Relaxed structures from a DFT study of randomly placed interstitial N atoms in Rh (Fm-3m); 2.9 per 100 lattice sites

They can include metastable forms, forms that only their symmetry keeps from distorting, and reference structures, such as a clean host or a free molecule. Many lattices were held, and may come from another functional. Learned potentials proposed many of the starting structures, and made any amorphous part.

A periodic cell (6 N and 208 Rh atoms), relaxed in PBEsol with the lattice free:
214
Lattice="3.7974 -9.4873 9.4898 3.7947 -7.6029 -11.3997 13.2907 5.6981 0.0059" pbc="T T T"
Rh 17.058 -1.936 -11.364
Rh 5.693 -7.604 -9.502
Rh 11.392 -5.803 -9.504
Rh 7.601 -5.711 -9.491
Rh 9.398 -3.801 -9.487
N 11.389 -3.802 -9.499
Rh 13.381 -3.806 -9.502
Rh 17.075 -3.811 -9.496
Rh 15.185 -1.898 -9.494
Rh 5.678 -9.468 -7.645
Rh 9.525 -9.468 -7.63
Rh 3.8 -7.583 -7.61
Rh 7.598 -7.595 -7.614
Rh 11.397 -7.602 -7.592
Rh 5.696 -5.691 -7.602
Rh 9.464 -5.731 -7.568
Rh 13.309 -5.738 -7.575
Rh 17.077 -5.721 -7.625
Rh 7.591 -3.8 -7.581
Rh 15.178 -3.809 -7.604
Rh 13.309 -1.884 -7.576
Rh 15.201 0.004 -7.601
Rh 11.385 -3.812 -7.504
Rh 17.086 -3.801 -5.809
Rh 13.277 0.007 -5.784
Rh 5.609 -11.432 -5.738
N 7.599 -11.386 -5.702
Rh 9.597 -11.38 -5.717
Rh 11.403 -9.478 -5.704
Rh 7.606 -9.391 -5.709
Rh 5.722 -7.56 -5.735
Rh 9.511 -7.593 -5.691
Rh 13.287 -7.61 -5.698
Rh 17.066 -7.626 -5.714
Rh 3.811 -5.691 -5.716
Rh 7.597 -5.692 -5.692
Rh 11.387 -5.714 -5.691
Rh 15.164 -5.738 -5.728
Rh 5.71 -3.802 -5.7
Rh 9.473 -3.809 -5.689
Rh 13.29 -3.812 -5.705
Rh 7.591 -1.904 -5.69
Rh 11.349 -1.92 -5.715
Rh 15.194 -1.9 -5.746
Rh 9.527 -13.215 -3.773
Rh 11.408 -11.378 -3.802
Rh 15.182 -11.381 -3.814
Rh 5.777 -9.459 -3.77
Rh 9.527 -9.459 -3.773
Rh 13.289 -9.487 -3.809
Rh 17.07 -9.503 -3.81
Rh 7.609 -7.568 -3.793
Rh 11.397 -7.588 -3.796
Rh 15.167 -7.611 -3.802
Rh 18.951 -7.632 -3.766
Rh 3.811 -7.505 -3.802
Rh 17.069 -5.808 -3.795
Rh 5.713 -5.684 -3.799
Rh 9.499 -5.695 -3.793
Rh 13.28 -5.717 -3.796
Rh 3.815 -3.792 -3.793
Rh 7.598 -3.797 -3.798
Rh 11.375 -3.808 -3.797
Rh 15.098 -3.816 -3.795
N 17.09 -3.812 -3.812
Rh 13.27 -1.987 -3.793
Rh 5.717 -1.908 -3.796
Rh 9.483 -1.912 -3.791
Rh 7.602 -0.004 -3.801
Rh 11.284 -0.001 -3.791
N 13.278 0.007 -3.789
Rh 15.276 0.02 -3.794
Rh 13.282 1.993 -3.784
Rh 7.596 -11.395 -3.703
Rh 15.183 -13.292 -2.003
Rh 7.569 -13.291 -1.87
Rh 11.423 -13.26 -1.885
Rh 5.705 -11.434 -1.87
Rh 9.514 -11.381 -1.888
Rh 13.265 -11.354 -1.934
Rh 17.101 -11.367 -1.934
Rh 7.623 -9.471 -1.886
Rh 11.395 -9.479 -1.894
Rh 15.179 -9.494 -1.913
Rh 18.977 -9.507 -1.885
Rh 9.508 -7.578 -1.899
Rh 13.277 -7.601 -1.901
Rh 17.069 -7.616 -1.891
Rh 5.735 -7.539 -1.87
Rh 3.804 -5.677 -1.888
Rh 7.61 -5.675 -1.905
Rh 11.388 -5.699 -1.897
Rh 15.145 -5.74 -1.875
Rh 1.928 -3.763 -1.863
Rh 5.706 -3.791 -1.898
Rh 9.492 -3.804 -1.899
Rh 13.276 -3.81 -1.88
Rh 3.821 -1.903 -1.896
Rh 7.598 -1.906 -1.902
Rh 11.356 -1.93 -1.867
Rh 5.708 -0.018 -1.908
Rh 9.482 -0.01 -1.893
Rh 11.361 1.927 -1.871
Rh 13.277 3.796 -1.875
Rh 9.494 -15.195 -1.807
Rh 17.075 -3.803 -1.809
Rh 15.176 -1.896 -1.843
Rh 13.281 0.008 -1.792
Rh 5.705 -9.489 -0.094
Rh 7.584 -15.195 -0.002
Rh 9.504 -13.287 0.006
Rh 7.638 -11.414 -0.022
Rh 11.39 -11.373 0.006
Rh 15.18 -11.293 -0.002
Rh 9.509 -9.481 -0.01
Rh 13.276 -9.483 -0.002
Rh 17.088 -9.496 -0.005
Rh 7.64 -7.55 -0.025
Rh 11.396 -7.586 0
Rh 15.171 -7.607 0
Rh 18.979 -7.61 0.001
Rh 3.772 -7.55 -0.024
Rh 5.706 -5.673 -0.013
Rh 9.504 -5.681 0
Rh 13.274 -5.701 0.003
Rh 17.049 -5.743 -0.024
Rh 3.806 -3.789 0.004
Rh 7.6 -3.787 -0.004
Rh 11.385 -3.806 0.003
Rh 15.165 -3.808 0
Rh 1.898 -1.898 0.018
Rh 5.709 -1.903 -0.008
Rh 9.49 -1.907 0.003
Rh 13.273 -1.912 0.011
Rh 3.827 -0.036 0.025
Rh 7.6 -0.012 -0.014
Rh 11.377 -0.008 0.009
Rh 15.187 0.011 0.013
Rh 5.677 1.866 -0.02
Rh 9.511 1.867 -0.027
Rh 13.288 1.906 0.012
Rh 11.386 3.798 0
Rh 7.613 -13.291 1.891
Rh 5.7 -11.484 1.881
Rh 9.504 -11.396 1.897
Rh 13.251 -11.36 1.923
N 5.701 -9.49 1.89
Rh 7.702 -9.486 1.893
Rh 11.387 -9.483 1.901
Rh 15.17 -9.485 1.902
Rh 9.508 -7.573 1.894
Rh 13.274 -7.589 1.895
Rh 17.069 -7.585 1.89
Rh 5.704 -7.495 1.886
Rh 3.784 -5.696 1.885
Rh 7.62 -5.674 1.888
Rh 11.391 -5.69 1.897
Rh 15.166 -5.704 1.893
Rh 1.888 -3.799 1.887
Rh 5.711 -3.787 1.887
Rh 9.499 -3.787 1.897
Rh 13.28 -3.8 1.9
Rh 16.987 -3.801 1.894
Rh 3.804 -1.89 1.894
Rh 7.603 -1.895 1.889
Rh 11.386 -1.904 1.899
Rh 15.173 -1.9 1.896
Rh 5.697 -0.002 1.898
Rh 9.503 -0.009 1.899
Rh 13.277 -0.004 1.892
Rh 11.388 1.887 1.9
Rh 3.798 -3.788 3.693
Rh 5.726 -13.262 3.772
Rh 7.642 -11.42 3.814
Rh 9.514 -9.487 3.8
Rh 13.276 -9.483 3.792
Rh 3.753 -7.578 3.798
Rh 7.65 -7.562 3.813
Rh 11.396 -7.584 3.797
Rh 15.143 -7.565 3.769
Rh 5.733 -5.698 3.766
Rh 9.514 -5.679 3.787
Rh 13.271 -5.687 3.796
Rh 17.049 -5.723 3.807
Rh 7.612 -3.776 3.778
Rh 11.387 -3.792 3.793
Rh 15.165 -3.803 3.797
Rh 9.499 -1.895 3.794
Rh 13.27 -1.908 3.796
Rh 11.388 -0.012 3.789
Rh 15.14 -0.034 3.755
Rh 5.702 -9.504 3.876
Rh 5.707 -7.591 5.601
Rh 5.711 -11.403 5.687
Rh 7.643 -9.521 5.666
Rh 9.514 -7.587 5.682
Rh 13.277 -7.58 5.693
Rh 3.761 -5.77 5.665
Rh 7.644 -5.659 5.663
Rh 11.392 -5.686 5.69
Rh 15.157 -5.692 5.698
Rh 9.5 -3.778 5.688
Rh 13.274 -3.796 5.687
Rh 17.043 -3.829 5.671
Rh 11.383 -1.899 5.691
Rh 15.156 -1.913 5.689
Rh 5.701 -9.589 7.594
Rh 3.693 -7.609 7.604
N 5.691 -7.596 7.594
Rh 7.694 -7.596 7.581
Rh 11.389 -7.6 7.582
Rh 9.494 -5.677 7.582
Rh 13.285 -5.683 7.586
Rh 15.176 -3.807 7.592

A periodic cell (6 N and 208 Rh atoms), relaxed in PBEsol with the lattice free:
214
Lattice="3.7959 -7.5954 -11.3935 -11.3971 3.798 -7.5989 7.5947 11.3917 -3.7957" pbc="T T T"
Rh -1.891 3.687 -20.879
N -1.895 5.678 -20.876
Rh 0.106 5.689 -20.882
Rh -5.676 -1.891 -18.982
Rh -3.795 -0.004 -18.985
Rh -1.898 1.887 -18.976
Rh -3.829 3.76 -18.957
Rh 0.022 3.766 -18.959
Rh 1.897 5.69 -18.98
Rh 0.032 7.625 -18.955
Rh -1.896 5.691 -18.883
Rh -5.682 -3.789 -17.085
Rh -7.565 -1.886 -17.087
Rh -3.795 -1.899 -17.093
Rh -5.685 0.004 -17.088
Rh -1.906 -0.002 -17.098
Rh -3.799 1.891 -17.087
Rh -0.008 1.889 -17.09
Rh 3.771 1.902 -17.103
Rh -1.906 3.784 -17.085
Rh 1.882 3.79 -17.097
Rh 5.659 3.786 -17.107
Rh -3.808 5.688 -17.077
Rh -0.002 5.693 -17.082
Rh 3.768 5.695 -17.103
Rh -1.896 7.605 -17.077
Rh 1.883 7.591 -17.097
Rh -0.009 9.504 -17.092
Rh 5.664 5.702 -15.282
Rh -3.812 -3.798 -15.2
Rh -0.042 -3.767 -15.229
Rh -5.696 -1.89 -15.197
Rh -1.915 -1.902 -15.209
Rh 1.885 -1.893 -15.215
Rh -7.587 0.009 -15.194
Rh -3.809 -0.002 -15.205
Rh -0.013 -0.007 -15.206
Rh 3.786 -0.005 -15.196
Rh -5.702 1.902 -15.197
Rh -1.916 1.898 -15.204
Rh 1.887 1.888 -15.201
Rh 5.646 1.915 -15.178
Rh -3.81 3.796 -15.198
Rh -0.013 3.801 -15.198
Rh 3.747 3.771 -15.227
Rh 7.558 3.776 -15.21
Rh -5.693 5.689 -15.19
Rh -1.909 5.699 -15.195
Rh 1.875 5.694 -15.209
Rh -3.794 7.586 -15.188
Rh -0.019 7.59 -15.19
Rh 3.75 7.616 -15.233
Rh -1.898 9.491 -15.186
Rh 1.849 9.469 -15.224
Rh -0.009 1.895 -13.392
Rh -0.096 -5.688 -13.322
N 1.906 -5.676 -13.311
Rh -1.919 -3.788 -13.313
Rh 1.9 -3.688 -13.303
Rh -3.818 -1.914 -13.313
Rh -0.016 -1.892 -13.321
Rh 3.805 -1.897 -13.291
Rh -9.48 0.006 -13.285
Rh -5.718 0.003 -13.308
Rh -1.929 -0.03 -13.336
Rh 1.919 -0.032 -13.325
Rh 5.674 -0.02 -13.282
Rh -7.598 1.905 -13.299
Rh -3.815 1.909 -13.321
Rh 3.773 1.883 -13.295
Rh 7.502 1.884 -13.274
Rh 5.666 3.709 -13.275
Rh -5.705 3.806 -13.303
Rh -1.938 3.833 -13.333
Rh 1.909 3.81 -13.322
Rh 9.518 3.88 -13.271
Rh -3.81 5.698 -13.294
Rh -0.013 5.697 -13.306
Rh 3.691 5.701 -13.295
N 5.68 5.702 -13.282
Rh 7.675 5.712 -13.273
Rh -5.686 7.579 -13.291
Rh -1.905 7.593 -13.297
Rh 1.871 7.599 -13.293
Rh 5.695 7.688 -13.28
Rh 3.773 9.406 -13.29
Rh -3.788 9.47 -13.3
Rh -0.015 9.481 -13.294
Rh -1.893 11.391 -13.301
Rh -3.819 -0.006 -11.503
Rh 3.838 -3.762 -11.364
Rh 0.004 -3.74 -11.399
Rh -1.897 -1.923 -11.44
Rh 1.922 -1.891 -11.381
Rh 5.702 -1.9 -11.384
Rh 0.004 -0.097 -11.4
Rh -7.605 0.004 -11.407
Rh 3.803 -0.017 -11.386
Rh -9.484 1.902 -11.4
Rh -5.734 1.932 -11.429
Rh -1.99 1.932 -11.428
N -0.007 1.896 -11.386
Rh 1.987 1.885 -11.384
Rh 5.688 1.885 -11.363
Rh -7.596 3.808 -11.396
Rh -3.813 3.822 -11.407
Rh 3.769 3.773 -11.358
Rh -0.007 3.895 -11.393
Rh -5.699 5.698 -11.392
Rh -1.915 5.706 -11.397
Rh 1.893 5.694 -11.383
Rh 9.507 5.709 -11.368
Rh -3.792 7.584 -11.397
Rh -0.016 7.587 -11.396
Rh 7.638 7.625 -11.351
Rh -5.664 9.448 -11.375
Rh -1.895 9.48 -11.4
Rh 1.851 9.464 -11.365
Rh -3.757 11.351 -11.417
Rh -0.01 11.391 -11.389
Rh -1.885 13.286 -11.405
Rh 1.919 -5.674 -11.315
Rh 7.601 3.793 -11.324
Rh 5.699 5.693 -11.285
Rh 3.764 7.614 -11.35
Rh 1.918 -3.774 -9.484
Rh 0.024 -1.904 -9.472
Rh 3.814 -1.898 -9.483
Rh -5.803 0.001 -9.5
N -3.81 0.015 -9.506
Rh -1.827 -0.029 -9.456
Rh 1.934 -0.026 -9.454
Rh 5.699 -0.006 -9.485
Rh -7.598 1.913 -9.498
Rh 3.807 1.886 -9.471
Rh -3.816 2.01 -9.486
Rh -9.474 3.793 -9.503
Rh -5.716 3.813 -9.497
Rh -1.925 3.841 -9.462
Rh 1.923 3.812 -9.459
Rh 5.699 3.778 -9.48
Rh -7.588 5.701 -9.494
Rh -3.807 5.708 -9.495
Rh -0.016 5.702 -9.488
Rh 3.793 5.684 -9.487
Rh 7.62 5.699 -9.478
Rh -5.694 7.586 -9.487
Rh -1.908 7.594 -9.496
Rh 1.873 7.587 -9.489
Rh 5.716 7.598 -9.481
Rh -7.604 9.467 -9.483
Rh -3.783 9.481 -9.493
Rh -0.021 9.49 -9.501
Rh 3.79 9.489 -9.497
Rh -1.897 11.376 -9.5
Rh 1.867 11.397 -9.507
Rh -0.015 13.289 -9.491
Rh 0.007 1.909 -9.387
Rh 3.795 7.589 -7.691
Rh 1.922 -1.894 -7.581
Rh 0.017 -0.004 -7.571
Rh 3.81 0 -7.586
Rh -5.736 1.932 -7.573
Rh -1.884 1.937 -7.556
Rh 1.917 1.898 -7.58
Rh -11.315 3.806 -7.598
Rh -7.593 3.805 -7.593
Rh -3.815 3.815 -7.584
Rh -0.004 3.814 -7.586
Rh 3.809 3.782 -7.59
Rh -5.701 5.703 -7.596
Rh -1.912 5.709 -7.594
Rh 1.868 5.669 -7.615
Rh 5.732 5.658 -7.619
Rh -3.802 7.595 -7.598
Rh -0.016 7.597 -7.61
Rh 7.618 7.588 -7.604
Rh -1.905 9.485 -7.603
Rh 1.85 9.516 -7.635
Rh 5.735 9.513 -7.635
Rh -0.018 11.391 -7.602
Rh 3.757 11.371 -7.648
Rh 1.873 13.295 -7.612
Rh -1.865 -1.925 -7.547
Rh -3.811 0.003 -7.504
Rh 0.028 -1.894 -5.689
Rh -1.888 -0.002 -5.703
Rh 1.921 0.004 -5.694
Rh -3.821 1.915 -5.702
Rh 0.02 1.905 -5.693
Rh 3.805 1.897 -5.688
Rh -5.712 3.805 -5.701
Rh -1.911 3.823 -5.697
Rh 1.896 3.792 -5.694
Rh 3.801 5.587 -5.699
Rh -3.811 5.711 -5.709
Rh -0.015 5.694 -5.703
Rh -1.91 7.595 -5.707
Rh 1.795 7.591 -5.706
N 3.804 7.585 -5.701
Rh 5.804 7.576 -5.709
Rh 7.633 9.498 -5.708
Rh 3.78 9.579 -5.719
Rh 5.715 11.319 -5.723
Rh -1.902 1.909 -3.904
Rh 5.743 9.504 -3.87
Rh 0.043 -0.017 -3.831
Rh 1.912 1.899 -3.803
Rh 0.02 3.825 -3.825
Rh 3.805 3.788 -3.783
Rh 1.866 5.662 -3.77
Rh 3.765 7.551 -3.719
Rh 0.108 1.911 -1.902
Rh 1.912 3.802 -1.89

A periodic cell (6 N and 208 Rh atoms), relaxed in PBEsol with the lattice free:
214
Lattice="0.005 7.5954 11.3957 0.0086 -11.3927 7.5966 15.1834 -0.0049 0.0099" pbc="T T T"
Rh 0.01 -1.911 1.883
Rh 3.807 -1.913 1.903
Rh 7.587 -1.91 1.907
Rh 11.378 -1.922 1.9
Rh 1.941 -0.035 1.859
Rh 5.7 -0.015 1.893
Rh 9.468 -0.011 1.892
Rh 13.246 -0.039 1.866
Rh 11.353 -0.049 3.745
N 0.077 1.888 3.725
Rh 13.192 1.89 3.699
Rh 1.903 -5.692 3.805
Rh 0.009 -3.798 3.792
Rh 3.801 -3.806 3.802
Rh 7.592 -3.818 3.797
Rh 11.39 -3.819 3.792
Rh 1.923 -1.916 3.796
Rh 5.695 -1.915 3.796
Rh 9.479 -1.93 3.792
Rh 13.285 -1.92 3.779
Rh 0.031 -0.104 3.772
Rh 3.819 -0.034 3.797
Rh 7.571 -0.013 3.782
Rh 2.046 1.875 3.792
Rh 5.693 1.882 3.782
Rh 9.46 1.9 3.757
Rh 9.468 -0.034 5.586
Rh 7.534 1.896 5.642
Rh 11.289 1.894 5.645
Rh 1.907 -7.599 5.684
Rh 5.708 -7.601 5.685
Rh 9.489 -7.595 5.692
Rh 13.278 -7.59 5.688
Rh 3.815 -5.701 5.69
Rh 7.596 -5.71 5.693
Rh 11.387 -5.703 5.69
Rh 15.176 -5.697 5.69
Rh 1.906 -3.795 5.693
Rh 5.698 -3.816 5.691
Rh 9.494 -3.823 5.676
Rh 13.291 -3.809 5.688
Rh 0.024 -1.909 5.698
Rh 3.814 -1.913 5.697
Rh 7.562 -1.944 5.667
Rh 11.407 -1.946 5.662
Rh 1.954 -0.051 5.738
Rh 13.285 -0.11 5.706
Rh 5.693 -0.018 5.691
Rh 3.825 1.877 5.72
Rh 1.987 3.788 5.712
Rh 0.112 1.873 5.782
N 13.239 1.889 5.783
Rh 3.843 -7.629 7.549
Rh 15.156 -7.61 7.549
Rh 1.906 -5.697 7.489
Rh 7.593 -11.389 7.606
Rh 11.373 -11.386 7.607
Rh 1.923 -9.501 7.566
Rh 5.712 -9.502 7.588
Rh 9.481 -9.488 7.589
Rh 13.261 -9.488 7.589
Rh 7.6 -7.599 7.585
Rh 11.369 -7.589 7.579
Rh 5.709 -5.706 7.579
Rh 9.488 -5.699 7.585
Rh 13.278 -5.693 7.572
Rh 3.833 -3.776 7.57
Rh 7.584 -3.819 7.59
Rh 11.399 -3.815 7.591
Rh 15.163 -3.776 7.573
Rh 9.488 -2.042 7.596
Rh 1.918 -1.915 7.599
Rh 5.703 -1.915 7.6
Rh 13.294 -1.921 7.615
N 9.49 -0.096 7.588
Rh 11.474 -0.051 7.647
Rh 0.054 -0.041 7.641
Rh 3.817 -0.013 7.616
Rh 7.489 -0.019 7.605
Rh 1.956 1.883 7.634
Rh 5.693 1.893 7.61
Rh 9.466 1.898 7.635
Rh 3.825 3.786 7.62
Rh 7.481 3.813 7.611
N 9.477 3.894 7.596
Rh 0.057 3.724 7.654
Rh 11.457 3.828 7.663
Rh 13.304 1.882 7.751
Rh 15.183 -9.504 9.368
Rh 1.952 -7.678 9.45
Rh 13.237 -7.566 9.444
Rh 3.84 -9.511 9.471
Rh 7.591 -9.497 9.482
Rh 11.355 -9.491 9.462
Rh 5.715 -7.607 9.481
Rh 9.473 -7.588 9.478
N 1.903 -5.696 9.491
Rh 3.908 -5.698 9.489
Rh 7.593 -5.698 9.485
Rh 11.379 -5.681 9.479
Rh 15.089 -5.688 9.482
Rh 5.703 -3.796 9.498
Rh 9.488 -3.813 9.507
Rh 13.289 -3.79 9.496
Rh 1.911 -3.703 9.502
Rh 0.006 -1.901 9.512
Rh 3.816 -1.898 9.508
Rh 7.569 -1.934 9.528
Rh 11.417 -1.942 9.54
Rh 1.922 -0.012 9.521
Rh 5.69 -0.005 9.522
Rh 13.312 -0.03 9.546
Rh 0.042 1.883 9.539
Rh 3.813 1.887 9.523
Rh 1.954 3.764 9.55
Rh 5.691 3.799 9.527
Rh 3.814 5.697 9.517
Rh 7.563 5.731 9.539
Rh 9.49 -0.012 9.611
Rh 7.539 1.898 9.573
Rh 11.432 1.885 9.594
Rh 9.483 3.807 9.62
Rh 13.276 3.776 9.579
Rh 0.014 5.694 9.606
Rh 11.407 5.735 9.566
Rh 11.347 -7.549 11.339
Rh 3.864 -7.618 11.418
Rh 7.58 -7.588 11.378
Rh 15.179 -7.531 11.397
Rh 5.71 -5.69 11.399
Rh 9.479 -5.674 11.384
Rh 13.264 -5.674 11.384
Rh 3.845 -3.76 11.426
Rh 7.597 -3.789 11.397
Rh 11.381 -3.786 11.396
Rh 15.164 -3.754 11.434
Rh 1.912 -1.883 11.414
Rh 5.703 -1.888 11.409
Rh 9.492 -1.904 11.407
Rh 13.294 -1.889 11.417
Rh 0.019 0 11.418
Rh 3.806 0.003 11.414
Rh 7.585 -0.005 11.418
Rh 11.403 -0.013 11.429
Rh 1.914 1.89 11.422
Rh 5.688 1.897 11.43
Rh 9.493 1.892 11.428
Rh 13.311 1.882 11.439
Rh 0.02 3.78 11.422
Rh 3.811 3.792 11.418
Rh 7.582 3.799 11.425
Rh 11.395 3.795 11.437
Rh 1.926 5.683 11.4
Rh 5.697 5.695 11.409
Rh 9.483 5.704 11.413
Rh 13.286 5.688 11.419
Rh 0.007 7.587 11.385
Rh 3.818 7.588 11.39
Rh 1.938 -5.686 11.486
Rh 9.47 -7.566 13.191
Rh 0.012 -5.667 13.22
Rh 5.71 -7.59 13.293
Rh 13.246 -7.518 13.282
Rh 3.839 -5.685 13.296
Rh 7.569 -5.654 13.269
Rh 11.393 -5.647 13.263
Rh 5.709 -3.778 13.302
Rh 9.488 -3.771 13.285
Rh 13.258 -3.751 13.285
Rh 1.943 -3.745 13.278
Rh 0.01 -1.878 13.3
Rh 3.815 -1.877 13.307
Rh 7.597 -1.887 13.301
Rh 11.387 -1.885 13.308
Rh 1.911 0.012 13.308
Rh 5.703 0.004 13.309
Rh 9.494 -0.003 13.305
Rh 13.294 0.001 13.317
Rh 0.014 1.899 13.31
Rh 3.805 1.898 13.312
Rh 7.596 1.895 13.311
Rh 11.396 1.89 13.312
Rh 1.913 3.789 13.307
Rh 5.701 3.793 13.309
Rh 9.492 3.786 13.305
Rh 13.296 3.782 13.312
N 0.019 -5.684 15.211
Rh 2.025 -5.686 15.206
Rh 5.703 -5.677 15.205
Rh 13.203 -5.67 15.226
Rh 9.489 -5.552 15.21
Rh 3.82 -3.779 15.198
Rh 7.584 -3.777 15.197
Rh 11.396 -3.763 15.208
Rh 0.011 -3.69 15.2
Rh 1.92 -1.882 15.197
Rh 5.709 -1.891 15.192
Rh 9.492 -1.893 15.2
Rh 13.281 -1.885 15.205
Rh 0.01 0.006 15.195
Rh 3.807 0.007 15.196
Rh 7.603 0.001 15.194
Rh 11.392 0.002 15.2
Rh 5.703 1.894 15.197
Rh 9.495 1.887 15.195
Rh 13.297 1.893 15.199
Rh 1.947 -3.773 17.115
Rh 5.707 -3.788 17.095
Rh 9.489 -3.777 17.121
Rh 13.268 -3.76 17.134
Rh 3.818 -1.898 17.079
Rh 7.6 -1.893 17.089
Rh 11.384 -1.884 17.096
Rh 15.191 -1.899 17.103
